Relaxed crystal structures

LiNiSbO4 (P4122), relaxed in r2SCAN+U:
{"group": "P4_122", "cell": {"a": 6.056, "c": 8.513}, "sites": [["Li", "4c", 0.2457, 0.2457, 0.375], ["Ni", "4a", 0, 0.2384, 0], ["Sb", "4b", 0.5, 0.2348, 0], ["O", "8d", 0.9765, 0.741, 0.2555], ["O", "8d", 0.5231, 0.2631, 0.2363]]}
